Relaxed structures from a DFT study of these cases, among others:
- the reaction ZrBr2* + F* + HBr(g) → ZrBr3* + HF(g) at a top Zr atom (originally bonded to 6 F) on β-ZrF4(100)
- the reaction ZrBr3* + F* → Zr vacancy + ZrFBr3(g) at a top Zr atom (originally bonded to 6 F) on β-ZrF4(100)
- the reaction Zr* + 4 F* → Zr vacancy + ZrF4(g) at a top Zr atom (originally bonded to 6 F) on β-ZrF4(100)
- the reaction Zr* + 4 F* + 3 HBr(g) → Zr vacancy + ZrFBr3(g) + 3 HF(g) at a top Zr atom (originally bonded to 6 F) on β-ZrF4(100)
- the etch reaction ZrF4(s) + 3 HBr(g) → ZrFBr3(g) + 3 HF(g) of bulk ZrF4 (C2/c)
- the reaction ZrBr2* + F* + SiBr4(g) → ZrBr3* + SiFBr3(g) at a top Zr atom (originally bonded to 6 F) on β-ZrF4(100)
- the reaction Zr* + 4 F* + 3 SiBr4(g) → Zr vacancy + ZrFBr3(g) + 3 SiFBr3(g) at a top Zr atom (originally bonded to 6 F) on β-ZrF4(100)
- a top Zr atom (originally bonded to 6 F) carrying 2 Br (the surface has 2 F fewer) on β-ZrF4(100)

They can include metastable forms and reference structures, such as a clean host or a free molecule. Learned potentials proposed many of the starting structures, and made any amorphous part.

A slab (Br3F125Zr32), relaxed in r2SCAN+rVV10 with the first 54 atoms held:
160
Lattice="12.5928 0 0 3.1541 12.1914 0 0 0 32.5" pbc="T T F"
F 8.293 0.229 6.013
F 3.203 1.425 6
F 3.574 6.325 6.014
F 11.076 7.521 6
F 10.513 4.226 6.604
F 6.764 6.041 6.618
F 5.794 10.322 6.604
F 14.638 12.137 6.618
F 1.495 4.386 6.896
F 9.369 10.482 6.896
F 5.878 0.895 7.079
F 13.751 6.991 7.079
F 4.005 3.724 7.285
F 11.879 9.819 7.285
Zr 4.113 1.719 7.613
Zr 2.83 5.574 7.57
Zr 11.987 7.815 7.613
Zr 10.704 11.67 7.57
F 10.845 2.102 8.087
F 6.126 8.197 8.088
F 8.74 5.354 8.188
F 4.021 11.45 8.188
F 11.486 5.972 8.32
F 6.767 12.068 8.32
F 4.787 5.819 8.4
F 12.66 11.915 8.4
Zr 11.532 0.152 8.48
Zr 10.416 4.125 8.471
Zr 6.812 6.248 8.48
Zr 5.697 10.221 8.471
F 7.436 0.999 9.049
F 2.662 2.151 9
F 2.717 7.094 9.049
F 10.536 8.247 9.001
F 0.376 1.393 9.327
F 5.309 2.244 9.284
F 8.855 3.015 9.265
F 12.305 3.808 9.312
F 6.688 4.335 9.289
F 8.249 7.488 9.327
F 13.182 8.34 9.285
F 4.135 9.111 9.265
F 7.586 9.904 9.312
F 14.561 10.431 9.289
F 2.225 4.56 9.396
F 10.1 10.656 9.396
F 10.72 0.757 10.428
Zr 7.088 2.545 10.386
Zr 1.327 2.974 10.4
F 10.132 5.055 10.414
F 6.001 6.853 10.428
Zr 2.369 8.641 10.386
Zr 9.201 9.069 10.4
F 5.413 11.15 10.414
F 6.207 0.961 11.438
F 1.832 1.197 11.449
F 9.697 7.282 11.448
F 8.637 1.643 11.51
F 12.274 2.47 11.548
F 3.094 3.348 11.497
F 5.613 3.488 11.538
F 8.029 4.044 11.468
F 13.42 4.66 11.539
F 14.099 7.067 11.463
F 3.928 7.734 11.488
F 10.97 9.403 11.495
F 3.319 10.134 11.472
F 8.647 10.746 11.506
F 7.553 8.558 11.558
F 13.511 9.587 11.574
F 12.211 0.088 12.325
Zr 9.389 5.381 12.339
Zr 4.657 11.489 12.348
Zr 10.608 1.464 12.361
F 10.293 3.486 12.394
F 7.505 6.19 12.358
Zr 5.881 7.566 12.374
F 5.573 9.594 12.407
F 5.113 5.692 12.783
F 11.409 5.693 12.761
F 6.664 11.786 12.76
F 12.969 11.794 12.775
F 10.556 11.241 13.049
F 2.717 5.218 13.139
Zr 8.675 12.058 13.136
F 4.623 1.787 13.164
Zr 4.3 3.818 13.165
Zr 13.422 6.01 13.181
F 12.504 7.891 13.166
Zr 12.182 9.916 13.178
F 1.489 0.667 13.958
F 6.933 1.191 13.967
F 9.322 1.808 14.033
F 11.82 1.844 14.023
F 2.666 2.857 14.034
F 6.241 3.615 14.015
F 13.107 4.072 13.978
F 8.627 4.312 14.042
F 9.417 6.718 13.954
F 4.566 7.934 13.996
F 8.405 10.092 13.995
F 2.172 7.39 14.065
F 7.1 7.941 14.06
F 10.583 8.897 14.085
F 3.892 10.457 14.059
F 14.074 9.784 14.165
F 4.837 0.132 15.052
Zr 0.958 2.346 15.117
Zr 7.776 2.691 15.096
F 4.202 4.608 15.109
Zr 8.875 8.348 15.115
F 11.94 10.763 15.062
F 12.727 6.288 15.156
Zr 3.134 8.883 15.221
F 5.994 2.148 16.13
F 8.064 6.693 16.136
F 2.574 1.474 16.185
F 12.009 3.217 16.152
F 1.855 3.935 16.22
F 3.532 7.061 16.222
F 4.921 9.277 16.185
F 9.715 9.926 16.247
F 12.76 0.78 16.271
F 8.219 0.958 16.274
F 9.435 3.248 16.279
F 10.489 7.424 16.275
F 13.974 8.404 16.325
F 7.222 4.198 16.447
F 7.454 9.065 16.414
F 2.839 10.429 16.722
Zr 4.43 1.081 17.002
Zr 3.347 5.128 17.047
Zr 11.147 11.201 17.029
F 6.661 11.409 17.034
Zr 12.422 7.264 17.088
F 13.22 11.393 17.149
F 4.087 3.182 17.305
F 5.375 5.749 17.255
F 11.857 9.248 17.312
F 9.289 12.117 17.347
F 14.145 6.107 17.424
F 11.694 5.335 17.539
F 10.566 1.5 17.598
Zr 10.74 3.553 17.856
Zr 7.314 5.69 17.85
F 9.27 5.172 18.006
Zr 6.158 9.54 17.98
Zr 14.987 12.092 17.96
F 7.165 7.573 18.468
F 4.765 8.418 18.659
F 4.294 1.084 18.869
F 3.442 5.137 18.918
F 11.163 11.271 18.9
Br 12.957 2.492 18.979
F 12.379 7.365 18.964
Br 4.662 11.454 19.218
F 7.444 10.016 19.282
F 6.94 4.721 19.415
F 9.918 3.225 19.518
Br 13.957 11.716 20.191

A slab (Br3F125Zr32), relaxed in r2SCAN+rVV10 with the first 54 atoms held:
160
Lattice="12.5928 0 0 3.1541 12.1914 0 0 0 32.5" pbc="T T F"
F 8.293 0.229 6.013
F 3.203 1.425 6
F 3.574 6.325 6.014
F 11.076 7.521 6
F 10.513 4.226 6.604
F 6.764 6.041 6.618
F 5.794 10.322 6.604
F 14.638 12.137 6.618
F 1.495 4.386 6.896
F 9.369 10.482 6.896
F 5.878 0.895 7.079
F 13.751 6.991 7.079
F 4.005 3.724 7.285
F 11.879 9.819 7.285
Zr 4.113 1.719 7.613
Zr 2.83 5.574 7.57
Zr 11.987 7.815 7.613
Zr 10.704 11.67 7.57
F 10.845 2.102 8.087
F 6.126 8.197 8.088
F 8.74 5.354 8.188
F 4.021 11.45 8.188
F 11.486 5.972 8.32
F 6.767 12.068 8.32
F 4.787 5.819 8.4
F 12.66 11.915 8.4
Zr 11.532 0.152 8.48
Zr 10.416 4.125 8.471
Zr 6.812 6.248 8.48
Zr 5.697 10.221 8.471
F 7.436 0.999 9.049
F 2.662 2.151 9
F 2.717 7.094 9.049
F 10.536 8.247 9.001
F 0.376 1.393 9.327
F 5.309 2.244 9.284
F 8.855 3.015 9.265
F 12.305 3.808 9.312
F 6.688 4.335 9.289
F 8.249 7.488 9.327
F 13.182 8.34 9.285
F 4.135 9.111 9.265
F 7.586 9.904 9.312
F 14.561 10.431 9.289
F 2.225 4.56 9.396
F 10.1 10.656 9.396
F 10.72 0.757 10.428
Zr 7.088 2.545 10.386
Zr 1.327 2.974 10.4
F 10.132 5.055 10.414
F 6.001 6.853 10.428
Zr 2.369 8.641 10.386
Zr 9.201 9.069 10.4
F 5.413 11.15 10.414
F 8.024 4.064 11.441
F 14.086 7.035 11.428
F 6.214 0.965 11.471
F 1.836 1.187 11.454
F 8.641 1.65 11.487
F 3.078 3.353 11.504
F 5.6 3.465 11.547
F 9.709 7.293 11.461
F 3.918 7.733 11.498
F 10.985 9.434 11.451
F 13.509 9.587 11.535
F 3.31 10.151 11.478
F 8.652 10.745 11.531
F 12.291 2.446 11.568
F 13.395 4.623 11.574
F 7.568 8.548 11.561
Zr 9.385 5.387 12.331
F 12.205 0.093 12.392
Zr 10.61 1.47 12.367
F 10.303 3.488 12.357
F 7.493 6.191 12.371
Zr 5.891 7.55 12.367
F 5.57 9.57 12.361
Zr 4.66 11.492 12.36
F 12.967 11.79 12.727
F 5.084 5.668 12.78
F 11.39 5.69 12.789
F 6.652 11.762 12.806
F 12.499 7.894 13.116
Zr 12.189 9.922 13.131
F 10.567 11.276 13.057
F 4.57 1.77 13.162
Zr 4.268 3.792 13.192
F 2.685 5.182 13.19
Zr 13.407 5.995 13.163
Zr 8.674 12.076 13.161
F 2.219 7.403 13.923
F 10.53 8.918 13.946
F 1.446 0.665 13.996
F 9.269 1.792 13.961
F 6.22 3.579 13.996
F 8.619 4.308 13.955
F 9.375 6.711 13.99
F 4.629 7.874 14.004
F 8.398 10.169 14.031
F 6.877 1.179 14.072
F 11.768 1.9 14.105
F 2.58 2.848 14.057
F 13.031 4.09 14.144
F 7.127 7.994 14.062
F 14.115 9.758 14.075
F 3.99 10.393 14.065
F 12.015 10.718 15.029
F 4.783 0.199 15.108
Zr 7.802 2.738 15.097
F 12.829 6.398 15.086
Zr 8.906 8.411 15.095
Zr 3.133 8.804 15.127
Zr 0.898 2.307 15.235
F 4.179 4.488 15.162
F 9.553 3.28 16.089
F 10.547 7.563 16.148
F 2.606 1.469 16.197
F 7.331 4.439 16.198
F 3.516 6.918 16.162
F 9.848 9.969 16.198
F 12.717 0.653 16.268
F 8.289 1.026 16.257
F 6.065 2.289 16.263
F 1.82 3.88 16.335
F 8.047 6.917 16.287
F 14.034 8.351 16.276
F 4.902 8.992 16.293
F 7.528 9.327 16.387
F 2.846 10.365 16.453
F 12.051 2.978 16.685
F 11.574 5.361 16.921
Zr 4.503 1.15 17.033
Zr 12.416 7.273 17.035
Zr 11.285 11.258 16.997
F 13.348 11.617 17.032
Zr 3.325 5.086 17.1
F 6.6 11.507 17.222
F 12.004 9.301 17.315
F 9.372 12.132 17.252
F 4.038 3.146 17.45
F 5.397 5.477 17.37
F 14.092 6.096 17.455
Zr 10.509 3.905 17.896
Zr 7.409 5.656 17.881
Zr 6.166 9.635 17.871
Zr 15.231 11.754 18.03
F 9.461 5.843 18.08
F 6.557 7.642 18.208
F 8.424 3.776 18.341
F 4.409 10.412 18.413
F 4.556 1.041 18.902
F 12.079 7.17 18.874
F 11.257 11.289 18.869
Br 10.307 1.488 19.035
F 3.372 5.221 18.972
Br 1.149 1.113 19.195
F 11.425 4.374 19.462
F 7.099 9.94 19.473
F 7.013 5.545 19.71
Br 14.297 10.196 19.754

A slab (Br3F125Zr32), relaxed in r2SCAN+rVV10 with the first 54 atoms held:
160
Lattice="12.5928 0 0 3.1541 12.1914 0 0 0 32.5" pbc="T T F"
F 8.293 0.229 6.013
F 3.203 1.425 6
F 3.574 6.325 6.014
F 11.076 7.521 6
F 10.513 4.226 6.604
F 6.764 6.041 6.618
F 5.794 10.322 6.604
F 14.638 12.137 6.618
F 1.495 4.386 6.896
F 9.369 10.482 6.896
F 5.878 0.895 7.079
F 13.751 6.991 7.079
F 4.005 3.724 7.285
F 11.879 9.819 7.285
Zr 4.113 1.719 7.613
Zr 2.83 5.574 7.57
Zr 11.987 7.815 7.613
Zr 10.704 11.67 7.57
F 10.845 2.102 8.087
F 6.126 8.197 8.088
F 8.74 5.354 8.188
F 4.021 11.45 8.188
F 11.486 5.972 8.32
F 6.767 12.068 8.32
F 4.787 5.819 8.4
F 12.66 11.915 8.4
Zr 11.532 0.152 8.48
Zr 10.416 4.125 8.471
Zr 6.812 6.248 8.48
Zr 5.697 10.221 8.471
F 7.436 0.999 9.049
F 2.662 2.151 9
F 2.717 7.094 9.049
F 10.536 8.247 9.001
F 0.376 1.393 9.327
F 5.309 2.244 9.284
F 8.855 3.015 9.265
F 12.305 3.808 9.312
F 6.688 4.335 9.289
F 8.249 7.488 9.327
F 13.182 8.34 9.285
F 4.135 9.111 9.265
F 7.586 9.904 9.312
F 14.561 10.431 9.289
F 2.225 4.56 9.396
F 10.1 10.656 9.396
F 10.72 0.757 10.428
Zr 7.088 2.545 10.386
Zr 1.327 2.974 10.4
F 10.132 5.055 10.414
F 6.001 6.853 10.428
Zr 2.369 8.641 10.386
Zr 9.201 9.069 10.4
F 5.413 11.15 10.414
F 14.044 7.044 11.392
F 9.692 7.276 11.45
F 6.261 0.956 11.462
F 1.822 1.196 11.476
F 8.659 1.659 11.487
F 3.075 3.346 11.528
F 5.625 3.504 11.537
F 8.035 4.05 11.46
F 13.398 4.653 11.512
F 3.913 7.731 11.488
F 10.961 9.423 11.488
F 13.485 9.557 11.549
F 3.305 10.147 11.471
F 8.649 10.75 11.533
F 12.28 2.459 11.578
F 7.567 8.552 11.564
Zr 4.656 11.478 12.341
F 12.21 0.091 12.367
Zr 10.599 1.457 12.368
F 10.3 3.482 12.43
Zr 9.377 5.378 12.357
F 7.479 6.179 12.374
Zr 5.889 7.563 12.367
F 5.573 9.581 12.352
F 5.079 5.687 12.746
F 12.944 11.787 12.714
F 11.394 5.69 12.769
F 6.64 11.788 12.766
F 4.631 1.786 13.063
Zr 13.412 6.015 13.125
F 10.557 11.269 13.087
Zr 4.335 3.82 13.178
F 2.673 5.142 13.196
F 12.473 7.897 13.203
Zr 12.167 9.922 13.184
Zr 8.665 12.073 13.158
F 2.231 7.433 13.783
F 13.084 3.967 13.901
F 1.455 0.653 14.03
F 9.261 1.752 13.985
F 8.59 4.292 14.034
F 9.364 6.723 13.956
F 4.616 7.899 13.986
F 10.492 8.942 14.003
F 14.126 9.845 13.992
F 3.967 10.428 14.041
F 6.87 1.138 14.126
F 11.782 1.784 14.13
F 2.776 2.797 14.139
F 6.231 3.561 14.071
F 7.112 7.984 14.062
F 8.351 10.192 14.063
F 4.634 0.265 15.04
Zr 0.984 2.384 15.053
F 4.223 4.649 15.102
F 12.871 6.175 15.071
Zr 8.859 8.39 15.135
Zr 3.05 8.83 15.077
F 12.021 10.708 15.117
Zr 7.83 2.668 15.183
F 13.781 8.302 15.932
F 9.6 3.185 16.127
F 1.806 4.024 16.15
F 3.39 7.009 16.109
F 10.52 7.45 16.12
F 8.083 6.781 16.225
F 4.813 9.127 16.224
F 9.708 9.958 16.222
F 8.315 0.91 16.337
F 6.052 2.171 16.264
F 2.306 1.444 16.35
F 12.19 2.794 16.45
F 7.342 4.215 16.511
F 7.407 9.164 16.453
F 15.236 10.289 16.464
Zr 4.387 1.102 16.99
Zr 3.317 5.142 17.021
F 11.579 5.231 17.053
Zr 12.381 7.205 17.09
Zr 11.157 11.171 17.115
F 6.542 11.452 17.111
F 3.989 3.147 17.174
F 5.365 5.695 17.233
F 11.751 9.204 17.287
F 9.24 12.108 17.272
F 14.106 6.121 17.523
F 13.179 11.322 17.666
Zr 7.323 5.721 17.895
Zr 5.989 9.612 17.939
Zr 10.751 3.476 17.966
F 9.243 5.178 18.142
F 4.361 10.923 18.312
F 6.899 7.65 18.388
F 13.901 8.816 18.362
F 9.177 2.618 18.62
Zr 14.892 10.497 18.608
Br 12.053 1.132 18.804
F 4.281 1.1 18.857
F 3.415 4.989 18.886
F 11.809 7.099 18.869
F 10.919 11.131 18.972
Br 4.077 8.26 19.244
F 7.02 10.141 19.413
F 11.496 4.172 19.54
F 6.839 4.979 19.545
Br 14.343 10.611 21.017

A slab (Br3F125Zr32), relaxed in r2SCAN+rVV10 with the first 54 atoms held:
160
Lattice="12.5928 0 0 3.1541 12.1914 0 0 0 32.5" pbc="T T F"
F 8.293 0.229 6.013
F 3.203 1.425 6
F 3.574 6.325 6.014
F 11.076 7.521 6
F 10.513 4.226 6.604
F 6.764 6.041 6.618
F 5.794 10.322 6.604
F 14.638 12.137 6.618
F 1.495 4.386 6.896
F 9.369 10.482 6.896
F 5.878 0.895 7.079
F 13.751 6.991 7.079
F 4.005 3.724 7.285
F 11.879 9.819 7.285
Zr 4.113 1.719 7.613
Zr 2.83 5.574 7.57
Zr 11.987 7.815 7.613
Zr 10.704 11.67 7.57
F 10.845 2.102 8.087
F 6.126 8.197 8.088
F 8.74 5.354 8.188
F 4.021 11.45 8.188
F 11.486 5.972 8.32
F 6.767 12.068 8.32
F 4.787 5.819 8.4
F 12.66 11.915 8.4
Zr 11.532 0.152 8.48
Zr 10.416 4.125 8.471
Zr 6.812 6.248 8.48
Zr 5.697 10.221 8.471
F 7.436 0.999 9.049
F 2.662 2.151 9
F 2.717 7.094 9.049
F 10.536 8.247 9.001
F 0.376 1.393 9.327
F 5.309 2.244 9.284
F 8.855 3.015 9.265
F 12.305 3.808 9.312
F 6.688 4.335 9.289
F 8.249 7.488 9.327
F 13.182 8.34 9.285
F 4.135 9.111 9.265
F 7.586 9.904 9.312
F 14.561 10.431 9.289
F 2.225 4.56 9.396
F 10.1 10.656 9.396
F 10.72 0.757 10.428
Zr 7.088 2.545 10.386
Zr 1.327 2.974 10.4
F 10.132 5.055 10.414
F 6.001 6.853 10.428
Zr 2.369 8.641 10.386
Zr 9.201 9.069 10.4
F 5.413 11.15 10.414
F 6.186 0.935 11.39
F 10.99 9.477 11.448
F 1.833 1.196 11.46
F 8.641 1.638 11.501
F 3.092 3.342 11.49
F 8.042 4.033 11.474
F 14.05 7.07 11.455
F 9.735 7.292 11.451
F 3.912 7.73 11.501
F 13.492 9.575 11.541
F 3.311 10.146 11.465
F 8.666 10.729 11.539
F 12.284 2.451 11.566
F 5.626 3.481 11.556
F 13.408 4.64 11.55
F 7.584 8.537 11.58
Zr 9.399 5.388 12.333
F 7.509 6.175 12.331
F 5.587 9.573 12.335
Zr 4.662 11.483 12.336
F 12.208 0.086 12.366
Zr 10.612 1.462 12.37
F 10.311 3.489 12.388
Zr 5.883 7.557 12.376
F 5.098 5.693 12.768
F 11.413 5.691 12.791
F 6.651 11.78 12.787
F 12.942 11.801 12.77
F 4.574 1.788 13.11
F 2.708 5.205 13.109
Zr 8.672 12.084 13.125
Zr 4.278 3.822 13.164
Zr 13.428 6.007 13.192
F 12.473 7.898 13.248
Zr 12.176 9.91 13.154
F 10.556 11.302 13.168
F 6.908 1.358 13.793
F 10.399 8.948 13.828
F 1.481 0.659 13.994
F 9.335 1.825 14.015
F 13.132 4.036 14.025
F 8.638 4.3 14.032
F 9.39 6.686 13.97
F 2.215 7.418 13.952
F 4.62 7.942 14.027
F 14.145 9.825 13.998
F 8.292 10.162 14.043
F 4.011 10.438 14.024
F 11.815 1.832 14.094
F 2.679 2.853 14.09
F 6.17 3.677 14.065
F 7.119 7.874 14.076
Zr 7.756 2.706 15.047
F 4.983 0.253 15.067
F 4.126 4.665 15.108
Zr 8.882 8.391 15.076
F 11.975 10.5 15.114
Zr 0.971 2.284 15.162
F 12.87 6.259 15.162
Zr 3.11 8.921 15.167
F 8.119 0.823 16.017
F 10.698 7.673 15.982
F 13.862 8.47 16.118
F 2.646 1.46 16.188
F 6.09 2.222 16.234
F 12.05 3.284 16.247
F 3.39 7.075 16.215
F 9.67 9.965 16.235
F 1.838 3.865 16.345
F 7.267 4.359 16.312
F 8.386 6.737 16.345
F 4.821 9.231 16.343
F 2.767 10.581 16.337
F 9.33 3.061 16.363
F 7.385 9.007 16.366
F 12.798 0.902 16.523
Zr 4.493 1.127 17.031
Zr 3.306 5.163 17.033
Zr 11.147 11.209 17.029
F 6.793 11.431 16.969
F 13.173 11.68 17.044
F 11.322 5.51 17.065
Zr 12.424 7.341 17.067
F 5.361 5.855 17.158
F 4.123 3.239 17.303
F 9.326 12.145 17.425
F 14.045 6.09 17.48
F 11.817 9.305 17.479
Zr 10.773 3.689 17.754
Zr 7.254 5.713 17.828
F 10.862 1.698 17.94
Zr 6.215 9.619 17.989
Zr 14.915 11.824 18.13
F 9.107 4.808 18.312
F 7.156 7.577 18.472
F 4.361 1.157 18.898
F 3.488 5.236 18.894
F 12.004 7.142 18.89
F 11.339 11.514 18.874
F 4.937 8.629 18.978
Br 14.509 9.44 19.011
Br 4.797 11.744 19.071
F 7.62 10.082 19.165
F 6.696 4.751 19.343
F 11.695 3.872 19.375
Br 11.134 0.361 20.463

A slab (Br3F125Zr32), relaxed in r2SCAN+rVV10 with the first 54 atoms held:
160
Lattice="12.5928 0 0 3.1541 12.1914 0 0 0 32.5" pbc="T T F"
F 8.293 0.229 6.013
F 3.203 1.425 6
F 3.574 6.325 6.014
F 11.076 7.521 6
F 10.513 4.226 6.604
F 6.764 6.041 6.618
F 5.794 10.322 6.604
F 14.638 12.137 6.618
F 1.495 4.386 6.896
F 9.369 10.482 6.896
F 5.878 0.895 7.079
F 13.751 6.991 7.079
F 4.005 3.724 7.285
F 11.879 9.819 7.285
Zr 4.113 1.719 7.613
Zr 2.83 5.574 7.57
Zr 11.987 7.815 7.613
Zr 10.704 11.67 7.57
F 10.845 2.102 8.087
F 6.126 8.197 8.088
F 8.74 5.354 8.188
F 4.021 11.45 8.188
F 11.486 5.972 8.32
F 6.767 12.068 8.32
F 4.787 5.819 8.4
F 12.66 11.915 8.4
Zr 11.532 0.152 8.48
Zr 10.416 4.125 8.471
Zr 6.812 6.248 8.48
Zr 5.697 10.221 8.471
F 7.436 0.999 9.049
F 2.662 2.151 9
F 2.717 7.094 9.049
F 10.536 8.247 9.001
F 0.376 1.393 9.327
F 5.309 2.244 9.284
F 8.855 3.015 9.265
F 12.305 3.808 9.312
F 6.688 4.335 9.289
F 8.249 7.488 9.327
F 13.182 8.34 9.285
F 4.135 9.111 9.265
F 7.586 9.904 9.312
F 14.561 10.431 9.289
F 2.225 4.56 9.396
F 10.1 10.656 9.396
F 10.72 0.757 10.428
Zr 7.088 2.545 10.386
Zr 1.327 2.974 10.4
F 10.132 5.055 10.414
F 6.001 6.853 10.428
Zr 2.369 8.641 10.386
Zr 9.201 9.069 10.4
F 5.413 11.15 10.414
F 14.087 7.048 11.448
F 9.709 7.289 11.444
F 6.208 0.963 11.461
F 1.829 1.192 11.458
F 8.641 1.646 11.493
F 3.102 3.336 11.477
F 8.026 4.057 11.468
F 3.919 7.739 11.492
F 10.976 9.447 11.469
F 13.495 9.588 11.53
F 3.307 10.152 11.469
F 12.281 2.453 11.563
F 5.624 3.473 11.557
F 13.39 4.628 11.557
F 7.564 8.549 11.555
F 8.678 10.738 11.554
Zr 9.384 5.391 12.337
Zr 4.665 11.484 12.345
F 12.212 0.096 12.386
Zr 10.607 1.469 12.372
F 10.295 3.491 12.374
F 7.492 6.192 12.385
Zr 5.886 7.558 12.364
F 5.574 9.58 12.364
F 5.086 5.682 12.753
F 11.392 5.685 12.762
F 6.67 11.788 12.78
F 12.966 11.791 12.752
F 2.686 5.174 13.112
F 12.494 7.891 13.134
Zr 12.183 9.914 13.143
F 10.57 11.288 13.128
F 4.604 1.794 13.185
Zr 4.288 3.811 13.167
Zr 13.398 5.983 13.166
Zr 8.687 12.091 13.178
F 9.397 6.751 13.947
F 1.488 0.628 13.991
F 6.896 1.264 14.021
F 9.298 1.819 13.989
F 2.6 2.825 13.994
F 8.671 4.341 14.048
F 2.185 7.329 14.001
F 4.583 7.878 13.984
F 7.086 8.019 14.049
F 10.52 8.933 13.969
F 14.134 9.734 14.023
F 8.354 10.168 14.044
F 3.961 10.407 14.041
F 11.809 1.89 14.088
F 6.238 3.669 14.064
F 13.067 4.076 14.108
F 4.842 0.199 15.126
Zr 7.822 2.768 15.145
F 4.117 4.542 15.094
F 12.695 6.345 15.085
Zr 8.868 8.406 15.097
Zr 3.105 8.821 15.119
F 12.065 10.668 15.068
Zr 0.974 2.277 15.164
F 7.992 6.793 16.099
F 8.227 0.972 16.216
F 2.639 1.441 16.179
F 6.049 2.277 16.243
F 9.597 3.109 16.239
F 3.491 7.037 16.23
F 10.465 7.623 16.198
F 13.943 8.353 16.219
F 4.892 9.155 16.201
F 9.801 10.039 16.158
F 12.727 0.658 16.259
F 1.874 3.853 16.271
F 7.46 4.286 16.502
F 7.551 9.193 16.525
F 2.744 10.363 16.451
F 12.163 3.019 16.57
F 11.283 5.458 16.991
Zr 12.362 7.274 17.018
Zr 11.244 11.244 17.003
Zr 4.515 1.167 17.061
Zr 3.338 5.125 17.054
F 5.372 5.527 17.098
F 13.315 11.706 17.068
F 6.668 11.493 17.231
F 11.966 9.301 17.342
F 4.042 3.181 17.429
F 14.025 6.044 17.358
F 9.362 12.155 17.355
Zr 10.784 3.706 17.92
Zr 7.3 5.872 17.932
Zr 6.099 9.645 17.882
Zr 15.181 11.767 18.012
F 6.013 7.644 18.181
F 4.364 10.548 18.344
F 9.098 4.695 18.395
F 8.478 7.213 18.633
F 4.473 1.098 18.933
F 3.425 5.342 18.913
F 12.144 7.159 18.874
F 11.269 11.286 18.877
Br 0.99 1.238 19.179
Br 10.102 1.528 19.173
F 11.963 4.224 19.285
F 6.634 5.024 19.477
F 6.896 9.88 19.561
Br 14.298 10.225 19.767
